Relaxed structures from a DFT study of an adlayer of atomic C on Al/Co-terminated CoAl(110)

They can include metastable forms and reference structures, such as a clean host or a free molecule. Learned potentials proposed many of the starting structures, and made any amorphous part.

A slab (Al32CCo32), relaxed in rev-vdW-DF2 with the first 32 atoms held:
65
Lattice="9.8332 0 0 -3.2777 9.2708 0 0 0 20" pbc="T T F"
Al 0 0 6
Co 2.458 0 6
Al 4.917 0 6
Co 7.375 0 6
Co -0.819 2.318 6
Al 1.639 2.318 6
Co 4.097 2.318 6
Al 6.555 2.318 6
Al -1.639 4.635 6
Co 0.819 4.635 6
Al 3.278 4.635 6
Co 5.736 4.635 6
Co -2.458 6.953 6
Al 0 6.953 6
Co 2.458 6.953 6
Al 4.917 6.953 6
Co 0.819 1.159 8.007
Al 3.278 1.159 8.007
Co 5.736 1.159 8.007
Al 8.194 1.159 8.007
Al 0 3.477 8.007
Co 2.458 3.477 8.007
Al 4.917 3.477 8.007
Co 7.375 3.477 8.007
Co -0.819 5.794 8.007
Al 1.639 5.794 8.007
Co 4.097 5.794 8.007
Al 6.555 5.794 8.007
Al -1.639 8.112 8.007
Co 0.819 8.112 8.007
Al 3.278 8.112 8.007
Co 5.736 8.112 8.007
Co 7.349 0.001 10.017
Al 9.822 0.007 9.998
Al 1.639 2.317 10.024
Co 4.107 2.294 10.018
Co 9.004 2.341 10.017
Co 0.831 4.637 9.992
Al 3.289 4.627 9.998
Co 5.761 4.634 10.017
Al -1.617 4.667 9.976
Co 2.46 6.941 9.992
Co -2.46 6.964 9.992
Al 0 6.953 10.011
Al 4.916 6.953 10.024
Al 1.616 9.238 9.976
Co -0.831 9.269 9.992
Al 6.555 2.317 10.091
Co 0.789 1.138 11.928
Co 2.488 3.497 11.928
Co -0.814 5.803 11.923
Co 4.088 5.759 11.928
Co 0.814 8.104 11.922
Co 5.746 8.146 11.928
Co 5.581 0.941 12.017
Co 7.531 3.697 12.016
Al 8.224 1.138 12.138
Al 4.888 3.498 12.138
Al 1.63 5.801 12.145
Al -1.629 8.105 12.145
Al 3.19 1.159 12.166
Al 0.088 3.476 12.166
Al 6.526 5.877 12.166
Al 3.307 8.029 12.167
C 6.556 2.318 12.436

A slab (Al32C4Co32), relaxed in rev-vdW-DF2 with the first 32 atoms held:
68
Lattice="9.8332 0 0 -3.2777 9.2708 0 0 0 20" pbc="T T F"
Al 0 0 6
Co 2.458 0 6
Al 4.917 0 6
Co 7.375 0 6
Co -0.819 2.318 6
Al 1.639 2.318 6
Co 4.097 2.318 6
Al 6.555 2.318 6
Al -1.639 4.635 6
Co 0.819 4.635 6
Al 3.278 4.635 6
Co 5.736 4.635 6
Co -2.458 6.953 6
Al 0 6.953 6
Co 2.458 6.953 6
Al 4.917 6.953 6
Co 0.819 1.159 8.007
Al 3.278 1.159 8.007
Co 5.736 1.159 8.007
Al 8.194 1.159 8.007
Al 0 3.477 8.007
Co 2.458 3.477 8.007
Al 4.917 3.477 8.007
Co 7.375 3.477 8.007
Co -0.819 5.794 8.007
Al 1.639 5.794 8.007
Co 4.097 5.794 8.007
Al 6.555 5.794 8.007
Al -1.639 8.112 8.007
Co 0.819 8.112 8.007
Al 3.278 8.112 8.007
Co 5.736 8.112 8.007
Al 9.817 0.012 9.948
Al 0.016 6.942 9.948
Co 7.36 0.005 10.045
Al 1.632 2.309 9.955
Co 4.077 2.289 10.049
Co 9.004 2.33 10.045
Al -1.632 4.644 9.955
Co 0.829 4.623 10.045
Co 5.756 4.664 10.05
Co 2.473 6.948 10.045
Co -2.445 6.972 10.039
Al 4.923 6.962 9.955
Co -0.833 9.252 10.039
Al 1.633 9.262 9.955
Al 6.538 2.33 10.066
Al 3.295 4.623 10.066
Co 5.577 0.976 12.029
Co 0.758 1.113 11.982
Co 2.338 3.266 12.029
Co 7.495 3.687 12.03
Co -0.758 5.84 11.983
Co 4.256 5.977 12.03
Co 0.797 8.039 11.982
Co 5.759 8.185 11.983
Al 8.144 1.194 12.088
Al 4.917 3.477 12.056
Al 1.689 5.759 12.088
Al -1.639 8.112 12.118
Al 3.22 1.077 12.154
Al 0 3.476 12.155
Al 6.613 5.876 12.154
Al 3.278 8.112 12.155
C 6.529 2.336 12.557
C 3.304 4.617 12.557
C 9.82 0.01 13.069
C 0.014 6.944 13.069

A slab (Al32C4Co32), relaxed in rev-vdW-DF2 with the first 32 atoms held:
68
Lattice="9.8332 0 0 -3.2777 9.2708 0 0 0 20" pbc="T T F"
Al 0 0 6
Co 2.458 0 6
Al 4.917 0 6
Co 7.375 0 6
Co -0.819 2.318 6
Al 1.639 2.318 6
Co 4.097 2.318 6
Al 6.555 2.318 6
Al -1.639 4.635 6
Co 0.819 4.635 6
Al 3.278 4.635 6
Co 5.736 4.635 6
Co -2.458 6.953 6
Al 0 6.953 6
Co 2.458 6.953 6
Al 4.917 6.953 6
Co 0.819 1.159 8.007
Al 3.278 1.159 8.007
Co 5.736 1.159 8.007
Al 8.194 1.159 8.007
Al 0 3.477 8.007
Co 2.458 3.477 8.007
Al 4.917 3.477 8.007
Co 7.375 3.477 8.007
Co -0.819 5.794 8.007
Al 1.639 5.794 8.007
Co 4.097 5.794 8.007
Al 6.555 5.794 8.007
Al -1.639 8.112 8.007
Co 0.819 8.112 8.007
Al 3.278 8.112 8.007
Co 5.736 8.112 8.007
Al 4.897 0.002 9.943
Al 9.814 0.002 9.943
Al -1.62 4.634 9.943
Al 3.297 4.633 9.943
Co 0.843 4.651 10.043
Co 5.759 4.651 10.043
Co -2.458 6.953 10.04
Al 0 6.953 9.954
Co 2.458 6.953 10.04
Al 4.917 6.953 9.955
Co -0.843 9.255 10.043
Co 4.074 9.255 10.043
Co -0.82 2.318 10.051
Al 1.639 2.318 10.079
Co 4.097 2.318 10.051
Al 6.555 2.318 10.077
Co 0.657 0.968 12.019
Co 5.572 0.968 12.02
Co 2.621 3.667 12.019
Co 7.538 3.667 12.019
Co -0.77 5.835 11.982
Co 4.147 5.836 11.982
Co 0.769 8.071 11.982
Co 5.686 8.071 11.982
Al 3.231 1.122 12.117
Al 8.148 1.122 12.116
Al 0.047 3.514 12.117
Al 4.963 3.513 12.117
Al 1.692 5.813 12.138
Al 6.609 5.812 12.136
Al -1.692 8.093 12.139
Al 3.224 8.094 12.136
C 1.639 2.318 12.517
C 6.555 2.317 12.517
C 0 6.953 13.056
C 4.916 6.953 13.056

A slab (Al32C4Co32), relaxed in rev-vdW-DF2 with the first 32 atoms held:
68
Lattice="9.8332 0 0 -3.2777 9.2708 0 0 0 20" pbc="T T F"
Al 0 0 6
Co 2.458 0 6
Al 4.917 0 6
Co 7.375 0 6
Co -0.819 2.318 6
Al 1.639 2.318 6
Co 4.097 2.318 6
Al 6.555 2.318 6
Al -1.639 4.635 6
Co 0.819 4.635 6
Al 3.278 4.635 6
Co 5.736 4.635 6
Co -2.458 6.953 6
Al 0 6.953 6
Co 2.458 6.953 6
Al 4.917 6.953 6
Co 0.819 1.159 8.007
Al 3.278 1.159 8.007
Co 5.736 1.159 8.007
Al 8.194 1.159 8.007
Al 0 3.477 8.007
Co 2.458 3.477 8.007
Al 4.917 3.477 8.007
Co 7.375 3.477 8.007
Co -0.819 5.794 8.007
Al 1.639 5.794 8.007
Co 4.097 5.794 8.007
Al 6.555 5.794 8.007
Al -1.639 8.112 8.007
Co 0.819 8.112 8.007
Al 3.278 8.112 8.007
Co 5.736 8.112 8.007
Al 4.908 0.018 9.943
Al -1.63 4.618 9.943
Al 3.269 4.653 9.944
Al -3.269 9.253 9.944
Co 7.375 0 10.04
Co 4.104 2.346 10.043
Al 6.555 2.318 9.955
Co 9.006 2.29 10.043
Co 5.736 4.635 10.04
Co 7.368 6.925 10.043
Co 2.465 6.981 10.043
Al 4.917 6.953 9.954
Co 2.459 0 10.052
Al 1.639 2.318 10.079
Co 0.819 4.636 10.051
Al 0 6.953 10.08
Co 0.695 0.942 12.023
Co 5.759 1.22 11.982
Co 7.352 3.415 11.982
Co 2.582 3.693 12.023
Co -0.944 5.577 12.022
Co 4.12 5.856 11.982
Co 5.713 8.05 11.982
Co 0.944 8.329 12.022
Al 8.196 1.101 12.137
Al 3.296 1.216 12.118
Al -0.018 3.42 12.117
Al 4.914 3.534 12.138
Al 6.557 5.738 12.137
Al 1.657 5.851 12.117
Al -1.658 8.056 12.117
Al 3.276 8.169 12.137
C 1.639 2.318 12.524
C 0 6.953 12.522
C 6.556 2.318 13.056
C 4.916 6.953 13.058

A slab (Al32C4Co32), relaxed in rev-vdW-DF2 with the first 32 atoms held:
68
Lattice="9.8332 0 0 -3.2777 9.2708 0 0 0 20" pbc="T T F"
Al 0 0 6
Co 2.458 0 6
Al 4.917 0 6
Co 7.375 0 6
Co -0.819 2.318 6
Al 1.639 2.318 6
Co 4.097 2.318 6
Al 6.555 2.318 6
Al -1.639 4.635 6
Co 0.819 4.635 6
Al 3.278 4.635 6
Co 5.736 4.635 6
Co -2.458 6.953 6
Al 0 6.953 6
Co 2.458 6.953 6
Al 4.917 6.953 6
Co 0.819 1.159 8.007
Al 3.278 1.159 8.007
Co 5.736 1.159 8.007
Al 8.194 1.159 8.007
Al 0 3.477 8.007
Co 2.458 3.477 8.007
Al 4.917 3.477 8.007
Co 7.375 3.477 8.007
Co -0.819 5.794 8.007
Al 1.639 5.794 8.007
Co 4.097 5.794 8.007
Al 6.555 5.794 8.007
Al -1.639 8.112 8.007
Co 0.819 8.112 8.007
Al 3.278 8.112 8.007
Co 5.736 8.112 8.007
Al 6.54 2.329 9.948
Al -3.261 9.259 9.948
Al 4.923 0.009 9.954
Co 7.389 0.019 10.038
Al 1.633 2.309 9.955
Co 4.083 2.322 10.046
Co 9.001 2.299 10.038
Co 0.799 4.607 10.05
Co 5.727 4.648 10.046
Al 8.188 4.627 9.954
Co -2.449 6.941 10.046
Co 2.478 6.982 10.05
Al 4.923 6.962 9.955
Co -0.805 9.266 10.046
Al 3.261 4.648 10.066
Al 0.017 6.941 10.066
Co 0.798 1.085 11.982
Co 5.758 1.232 11.982
Co 2.299 3.293 12.031
Co 7.313 3.431 11.983
Co -0.939 5.583 12.029
Co 4.217 6.005 12.031
Co 5.799 8.157 11.982
Co 0.979 8.295 12.029
Al 8.195 1.159 12.116
Al 4.867 3.512 12.088
Al 1.639 5.794 12.056
Al -1.589 8.076 12.089
Al 3.278 1.159 12.154
Al -0.058 3.394 12.153
Al 6.556 5.794 12.154
Al 3.336 8.194 12.153
C 3.252 4.654 12.557
C 0.027 6.934 12.556
C 6.543 2.326 13.069
C -3.265 9.262 13.069

A slab (Al32C5Co32), relaxed in rev-vdW-DF2 with the first 32 atoms held:
69
Lattice="9.8332 0 0 -3.2777 9.2708 0 0 0 20" pbc="T T F"
Al 0 0 6
Co 2.458 0 6
Al 4.917 0 6
Co 7.375 0 6
Co -0.819 2.318 6
Al 1.639 2.318 6
Co 4.097 2.318 6
Al 6.555 2.318 6
Al -1.639 4.635 6
Co 0.819 4.635 6
Al 3.278 4.635 6
Co 5.736 4.635 6
Co -2.458 6.953 6
Al 0 6.953 6
Co 2.458 6.953 6
Al 4.917 6.953 6
Co 0.819 1.159 8.007
Al 3.278 1.159 8.007
Co 5.736 1.159 8.007
Al 8.194 1.159 8.007
Al 0 3.477 8.007
Co 2.458 3.477 8.007
Al 4.917 3.477 8.007
Co 7.375 3.477 8.007
Co -0.819 5.794 8.007
Al 1.639 5.794 8.007
Co 4.097 5.794 8.007
Al 6.555 5.794 8.007
Al -1.639 8.112 8.007
Co 0.819 8.112 8.007
Al 3.278 8.112 8.007
Co 5.736 8.112 8.007
Al 3.291 4.626 9.91
Al 9.814 0.014 10.024
Co 4.112 2.31 10.047
Al 1.663 2.35 9.965
Al -1.634 4.646 9.953
Co 5.748 4.623 10.047
Co 0.829 4.66 10.037
Co 2.438 6.936 10.037
Al 4.894 6.919 9.965
Al -0.025 6.971 9.951
Al 1.63 9.263 9.953
Co 2.431 0.027 10.073
Co -0.777 2.339 10.083
Al 6.582 2.299 10.074
Co 7.34 6.97 10.073
Co 4.091 9.223 10.083
Co 5.637 0.946 12.03
Co 2.526 3.541 11.989
Co 7.542 3.641 12.03
Co 4.059 5.709 11.989
Co -0.807 5.889 11.988
Co 0.735 8.069 11.988
Al 3.332 1.149 12.14
Al 8.204 1.152 12.086
Co 0.966 1.414 12.11
Al 4.958 3.447 12.102
Al 6.583 5.746 12.14
Al 1.644 5.791 12.107
Co 5.545 7.888 12.109
Al -1.713 8.165 12.104
Al 0.034 3.619 12.156
Al 3.155 8.032 12.155
C 9.799 0.024 12.637
C 6.591 2.292 12.576
C -0.058 6.995 13.085
C 1.801 2.534 13.173
C 4.766 6.728 13.173

A slab (Al32C5Co32), relaxed in rev-vdW-DF2 with the first 32 atoms held:
69
Lattice="9.8332 0 0 -3.2777 9.2708 0 0 0 20" pbc="T T F"
Al 0 0 6
Co 2.458 0 6
Al 4.917 0 6
Co 7.375 0 6
Co -0.819 2.318 6
Al 1.639 2.318 6
Co 4.097 2.318 6
Al 6.555 2.318 6
Al -1.639 4.635 6
Co 0.819 4.635 6
Al 3.278 4.635 6
Co 5.736 4.635 6
Co -2.458 6.953 6
Al 0 6.953 6
Co 2.458 6.953 6
Al 4.917 6.953 6
Co 0.819 1.159 8.007
Al 3.278 1.159 8.007
Co 5.736 1.159 8.007
Al 8.194 1.159 8.007
Al 0 3.477 8.007
Co 2.458 3.477 8.007
Al 4.917 3.477 8.007
Co 7.375 3.477 8.007
Co -0.819 5.794 8.007
Al 1.639 5.794 8.007
Co 4.097 5.794 8.007
Al 6.555 5.794 8.007
Al -1.639 8.112 8.007
Co 0.819 8.112 8.007
Al 3.278 8.112 8.007
Co 5.736 8.112 8.007
Al 1.639 2.317 9.919
Al 0 6.953 9.948
Al 0.009 0.04 9.956
Co 2.467 0.002 10.039
Co 4.092 2.283 10.041
Co -0.814 2.353 10.04
Co 0.811 4.634 10.039
Al 3.269 4.596 9.955
Al 8.177 4.656 9.951
Al 4.917 6.954 10.044
Al 1.657 9.251 9.951
Al 6.555 2.318 10.067
Co 5.718 4.647 10.083
Co 2.468 6.914 10.074
Co -2.468 6.993 10.073
Co 4.115 9.259 10.083
Co 5.633 0.94 12.037
Co 0.855 1.233 11.987
Co 2.424 3.403 11.987
Co 7.478 3.695 12.037
Co -0.817 5.866 11.979
Co 0.818 8.039 11.979
Al 3.276 1.115 12.124
Al 8.191 1.266 12.087
Al 4.92 3.369 12.088
Al 0.003 3.519 12.124
Co 3.945 5.53 12.107
Al 1.583 5.739 12.119
Al 6.56 5.854 12.145
Al 3.274 8.052 12.146
Al -1.583 8.167 12.12
Co 5.89 8.375 12.107
C 6.556 2.317 12.598
C 4.917 6.953 12.597
C -0.001 6.952 13.062
C 0.147 0.227 13.183
C 3.129 4.409 13.184

A slab (Al32C5Co32), relaxed in rev-vdW-DF2 with the first 32 atoms held:
69
Lattice="9.8332 0 0 -3.2777 9.2708 0 0 0 20" pbc="T T F"
Al 0 0 6
Co 2.458 0 6
Al 4.917 0 6
Co 7.375 0 6
Co -0.819 2.318 6
Al 1.639 2.318 6
Co 4.097 2.318 6
Al 6.555 2.318 6
Al -1.639 4.635 6
Co 0.819 4.635 6
Al 3.278 4.635 6
Co 5.736 4.635 6
Co -2.458 6.953 6
Al 0 6.953 6
Co 2.458 6.953 6
Al 4.917 6.953 6
Co 0.819 1.159 8.007
Al 3.278 1.159 8.007
Co 5.736 1.159 8.007
Al 8.194 1.159 8.007
Al 0 3.477 8.007
Co 2.458 3.477 8.007
Al 4.917 3.477 8.007
Co 7.375 3.477 8.007
Co -0.819 5.794 8.007
Al 1.639 5.794 8.007
Co 4.097 5.794 8.007
Al 6.555 5.794 8.007
Al -1.639 8.112 8.007
Co 0.819 8.112 8.007
Al 3.278 8.112 8.007
Co 5.736 8.112 8.007
Al -1.639 4.636 9.919
Al 3.278 4.635 9.947
Al 4.917 0 10.044
Co -0.788 2.334 10.041
Al 1.664 2.307 9.951
Al 6.59 2.339 9.955
Co 0.821 4.627 10.038
Co 5.734 4.644 10.039
Al -0.035 6.932 9.955
Co 7.344 6.937 10.041
Al 4.891 6.963 9.951
Al 0 0 10.067
Co 7.358 0.013 10.083
Co 4.138 2.322 10.073
Co 2.418 6.949 10.073
Co -0.803 9.258 10.083
Co 0.991 1.33 12.036
Co 2.526 3.503 11.978
Co 7.433 3.535 11.987
Co -0.878 5.736 11.987
Co 4.029 5.768 11.978
Co 5.564 7.941 12.036
Al 3.334 1.183 12.146
Al 8.297 1.191 12.088
Co 5.934 1.392 12.107
Al 0.039 3.494 12.122
Al 4.95 3.548 12.12
Al 1.605 5.723 12.12
Al 6.516 5.777 12.123
Co 0.622 7.878 12.107
Al -1.742 8.08 12.088
Al 3.221 8.088 12.145
C 0 0 12.597
C 4.916 0 12.595
C 3.278 4.635 13.063
C 6.721 2.533 13.184
C -0.167 6.738 13.184

A slab (Al32C5Co32), relaxed in rev-vdW-DF2 with the first 32 atoms held:
69
Lattice="9.8332 0 0 -3.2777 9.2708 0 0 0 20" pbc="T T F"
Al 0 0 6
Co 2.458 0 6
Al 4.917 0 6
Co 7.375 0 6
Co -0.819 2.318 6
Al 1.639 2.318 6
Co 4.097 2.318 6
Al 6.555 2.318 6
Al -1.639 4.635 6
Co 0.819 4.635 6
Al 3.278 4.635 6
Co 5.736 4.635 6
Co -2.458 6.953 6
Al 0 6.953 6
Co 2.458 6.953 6
Al 4.917 6.953 6
Co 0.819 1.159 8.007
Al 3.278 1.159 8.007
Co 5.736 1.159 8.007
Al 8.194 1.159 8.007
Al 0 3.477 8.007
Co 2.458 3.477 8.007
Al 4.917 3.477 8.007
Co 7.375 3.477 8.007
Co -0.819 5.794 8.007
Al 1.639 5.794 8.007
Co 4.097 5.794 8.007
Al 6.555 5.794 8.007
Al -1.639 8.112 8.007
Co 0.819 8.112 8.007
Al 3.278 8.112 8.007
Co 5.736 8.112 8.007
Al 9.828 0.004 9.949
Al 1.637 2.313 9.945
Al 0.01 6.947 9.898
Al 4.92 6.957 9.945
Co 7.362 0.01 10.049
Al 6.545 2.325 10
Co 9 2.326 10.049
Al -1.633 4.648 10.015
Co 0.82 4.622 10.041
Co -2.455 6.965 10.032
Co 2.471 6.957 10.041
Co -0.829 9.264 10.032
Al 1.629 9.261 10.015
Co 4.097 2.301 10.075
Al 3.276 4.636 10.07
Co 5.752 4.641 10.075
Co -0.704 5.921 11.939
Co 0.738 7.961 11.94
Co 0.785 1.114 11.98
Co 2.314 3.276 12.03
Co 4.238 5.997 12.03
Co 5.767 8.16 11.979
Al 3.245 1.096 12.113
Al 8.21 1.148 12.083
Al -0.028 3.461 12.12
Al 4.828 3.539 12.104
Al 1.66 5.78 12.105
Al 6.604 5.846 12.113
Al -1.627 8.104 12.111
Al 3.283 8.144 12.12
Co 5.816 1.298 12.184
Co 7.269 3.354 12.183
C 3.253 4.653 12.574
C -1.592 4.703 12.733
C 1.591 9.204 12.736
C -3.27 9.265 13.054
C 6.249 2.534 13.322

A slab (Al32C6Co32), relaxed in rev-vdW-DF2 with the first 32 atoms held:
70
Lattice="9.8332 0 0 -3.2777 9.2708 0 0 0 20" pbc="T T F"
Al 0 0 6
Co 2.458 0 6
Al 4.917 0 6
Co 7.375 0 6
Co -0.819 2.318 6
Al 1.639 2.318 6
Co 4.097 2.318 6
Al 6.555 2.318 6
Al -1.639 4.635 6
Co 0.819 4.635 6
Al 3.278 4.635 6
Co 5.736 4.635 6
Co -2.458 6.953 6
Al 0 6.953 6
Co 2.458 6.953 6
Al 4.917 6.953 6
Co 0.819 1.159 8.007
Al 3.278 1.159 8.007
Co 5.736 1.159 8.007
Al 8.194 1.159 8.007
Al 0 3.477 8.007
Co 2.458 3.477 8.007
Al 4.917 3.477 8.007
Co 7.375 3.477 8.007
Co -0.819 5.794 8.007
Al 1.639 5.794 8.007
Co 4.097 5.794 8.007
Al 6.555 5.794 8.007
Al -1.639 8.112 8.007
Co 0.819 8.112 8.007
Al 3.278 8.112 8.007
Co 5.736 8.112 8.007
Al 4.917 0 9.917
Al 3.278 4.635 9.917
Al 0 0 10.026
Co 4.097 2.318 10.027
Al 6.558 2.277 9.967
Al 1.637 2.358 9.967
Al -1.639 4.635 10.026
Al 4.919 6.912 9.966
Al -0.002 6.994 9.967
Co 2.459 6.953 10.027
Co 2.445 0.042 10.069
Co -0.819 2.318 10.117
Co 5.749 4.593 10.069
Co 0.806 4.678 10.069
Co -2.458 6.953 10.117
Co 4.111 9.228 10.069
Co 5.719 1.082 11.989
Co 2.476 3.554 11.988
Co 4.08 5.717 11.988
Co 0.837 8.189 11.988
Al 8.223 1.038 12.122
Al 3.337 1.202 12.104
Co 0.96 1.425 12.132
Co 7.234 3.211 12.132
Al 4.858 3.433 12.104
Al -0.029 3.598 12.122
Al 6.584 5.673 12.121
Al 1.698 5.838 12.104
Co -0.679 6.06 12.132
Co 5.596 7.846 12.132
Al 3.219 8.068 12.104
Al -1.667 8.233 12.122
C 0 0 12.69
C -1.639 4.636 12.69
C 6.538 2 13.191
C 1.656 2.635 13.191
C 4.896 6.638 13.191
C 0.019 7.269 13.191

A slab (Al32C6Co32), relaxed in rev-vdW-DF2 with the first 32 atoms held:
70
Lattice="9.8332 0 0 -3.2777 9.2708 0 0 0 20" pbc="T T F"
Al 0 0 6
Co 2.458 0 6
Al 4.917 0 6
Co 7.375 0 6
Co -0.819 2.318 6
Al 1.639 2.318 6
Co 4.097 2.318 6
Al 6.555 2.318 6
Al -1.639 4.635 6
Co 0.819 4.635 6
Al 3.278 4.635 6
Co 5.736 4.635 6
Co -2.458 6.953 6
Al 0 6.953 6
Co 2.458 6.953 6
Al 4.917 6.953 6
Co 0.819 1.159 8.007
Al 3.278 1.159 8.007
Co 5.736 1.159 8.007
Al 8.194 1.159 8.007
Al 0 3.477 8.007
Co 2.458 3.477 8.007
Al 4.917 3.477 8.007
Co 7.375 3.477 8.007
Co -0.819 5.794 8.007
Al 1.639 5.794 8.007
Co 4.097 5.794 8.007
Al 6.555 5.794 8.007
Al -1.639 8.112 8.007
Co 0.819 8.112 8.007
Al 3.278 8.112 8.007
Co 5.736 8.112 8.007
Al 1.651 2.309 9.905
Al 8.187 4.641 9.914
Al 0 0.01 10.002
Al 4.91 0.005 10.032
Co -0.811 2.329 10.029
Al 6.572 2.344 9.958
Co 0.811 4.624 10.029
Al 3.268 4.632 10.002
Co 5.721 4.654 10.041
Al -0.02 6.928 9.958
Al 4.897 6.967 10.023
Co 7.352 6.961 10.041
Co 7.367 0.017 10.108
Co 4.123 2.313 10.072
Co 2.44 6.955 10.108
Co -0.807 9.248 10.072
Co 0.939 1.258 11.938
Co 2.405 3.332 11.938
Co 7.414 3.541 11.977
Co -0.867 5.736 11.977
Al 3.293 1.148 12.148
Al 8.294 1.21 12.095
Co 5.901 1.417 12.113
Al 0.006 3.472 12.092
Al 4.894 3.572 12.098
Al 1.624 5.684 12.095
Al 6.565 5.787 12.077
Co 0.631 7.871 12.113
Al -1.736 8.101 12.098
Al 3.143 8.207 12.141
Co 4.137 5.954 12.224
Co 5.599 8.021 12.224
C 4.86 0.04 12.659
C 0.044 0.077 12.805
C 3.219 4.568 12.805
C 6.703 2.546 13.179
C -0.165 6.738 13.179
C 4.527 7.228 13.336

A slab (Al32C6Co32), relaxed in rev-vdW-DF2 with the first 32 atoms held:
70
Lattice="9.8332 0 0 -3.2777 9.2708 0 0 0 20" pbc="T T F"
Al 0 0 6
Co 2.458 0 6
Al 4.917 0 6
Co 7.375 0 6
Co -0.819 2.318 6
Al 1.639 2.318 6
Co 4.097 2.318 6
Al 6.555 2.318 6
Al -1.639 4.635 6
Co 0.819 4.635 6
Al 3.278 4.635 6
Co 5.736 4.635 6
Co -2.458 6.953 6
Al 0 6.953 6
Co 2.458 6.953 6
Al 4.917 6.953 6
Co 0.819 1.159 8.007
Al 3.278 1.159 8.007
Co 5.736 1.159 8.007
Al 8.194 1.159 8.007
Al 0 3.477 8.007
Co 2.458 3.477 8.007
Al 4.917 3.477 8.007
Co 7.375 3.477 8.007
Co -0.819 5.794 8.007
Al 1.639 5.794 8.007
Co 4.097 5.794 8.007
Al 6.555 5.794 8.007
Al -1.639 8.112 8.007
Co 0.819 8.112 8.007
Al 3.278 8.112 8.007
Co 5.736 8.112 8.007
Al 3.28 4.634 9.919
Al -0.017 6.965 9.902
Al 1.659 2.345 9.957
Al 6.575 2.303 10.037
Al -1.632 4.639 10.009
Co 0.826 4.656 10.022
Co 2.441 6.94 10.022
Al 4.898 6.925 9.957
Al -3.273 9.268 10.03
Al 1.638 9.263 10.009
Co 2.446 0.028 10.068
Co -0.798 2.32 10.081
Co 4.121 2.317 10.059
Co 5.745 4.613 10.059
Co 7.344 6.955 10.068
Co 4.103 9.25 10.081
Co -0.753 5.946 11.939
Co 0.699 7.999 11.939
Co 2.465 3.538 11.976
Co 4.042 5.768 11.975
Al 3.387 1.139 12.088
Al 8.296 1.087 12.104
Co 0.997 1.409 12.117
Al 4.827 3.54 12.109
Al 0.014 3.581 12.085
Al 6.609 5.697 12.088
Al 1.634 5.798 12.123
Co 5.56 7.86 12.116
Al -1.659 8.126 12.127
Al 3.184 8.064 12.085
Co 5.911 1.244 12.253
Co 7.353 3.283 12.253
C -3.241 9.245 12.63
C -1.571 4.69 12.78
C 1.61 9.188 12.781
C 1.981 2.405 13.172
C 4.945 6.604 13.173
C 6.164 2.594 13.317

A slab (Al32C6Co32), relaxed in rev-vdW-DF2 with the first 32 atoms held:
70
Lattice="9.8332 0 0 -3.2777 9.2708 0 0 0 20" pbc="T T F"
Al 0 0 6
Co 2.458 0 6
Al 4.917 0 6
Co 7.375 0 6
Co -0.819 2.318 6
Al 1.639 2.318 6
Co 4.097 2.318 6
Al 6.555 2.318 6
Al -1.639 4.635 6
Co 0.819 4.635 6
Al 3.278 4.635 6
Co 5.736 4.635 6
Co -2.458 6.953 6
Al 0 6.953 6
Co 2.458 6.953 6
Al 4.917 6.953 6
Co 0.819 1.159 8.007
Al 3.278 1.159 8.007
Co 5.736 1.159 8.007
Al 8.194 1.159 8.007
Al 0 3.477 8.007
Co 2.458 3.477 8.007
Al 4.917 3.477 8.007
Co 7.375 3.477 8.007
Co -0.819 5.794 8.007
Al 1.639 5.794 8.007
Co 4.097 5.794 8.007
Al 6.555 5.794 8.007
Al -1.639 8.112 8.007
Co 0.819 8.112 8.007
Al 3.278 8.112 8.007
Co 5.736 8.112 8.007
Al 1.655 2.306 9.902
Al 8.191 4.638 9.92
Al 0 0.009 10.009
Al 4.912 0.003 10.031
Co -0.803 2.332 10.022
Al 6.574 2.346 9.957
Co 0.812 4.615 10.022
Al 3.27 4.632 10.009
Al -0.02 6.926 9.957
Al 4.896 6.968 10.036
Co 7.369 0.021 10.081
Co 4.128 2.316 10.068
Co 5.727 4.659 10.059
Co 2.437 6.952 10.081
Co 7.35 6.954 10.059
Co -0.807 9.243 10.068
Co 0.941 1.273 11.94
Co 2.391 3.324 11.94
Co 7.429 3.504 11.976
Co -0.827 5.734 11.976
Al 3.298 1.144 12.129
Al 8.289 1.207 12.086
Co 5.915 1.409 12.116
Al 0.004 3.474 12.124
Al 4.861 3.573 12.085
Al 1.625 5.689 12.086
Al 6.643 5.732 12.112
Co 0.643 7.86 12.116
Al -1.748 8.132 12.085
Al 3.176 8.184 12.103
Co 4.119 5.989 12.252
Co 5.559 8.027 12.253
C 4.879 0.026 12.629
C 0.03 0.082 12.777
C 3.211 4.58 12.777
C 6.515 2.674 13.171
C -0.351 6.872 13.171
C 5.303 6.68 13.32
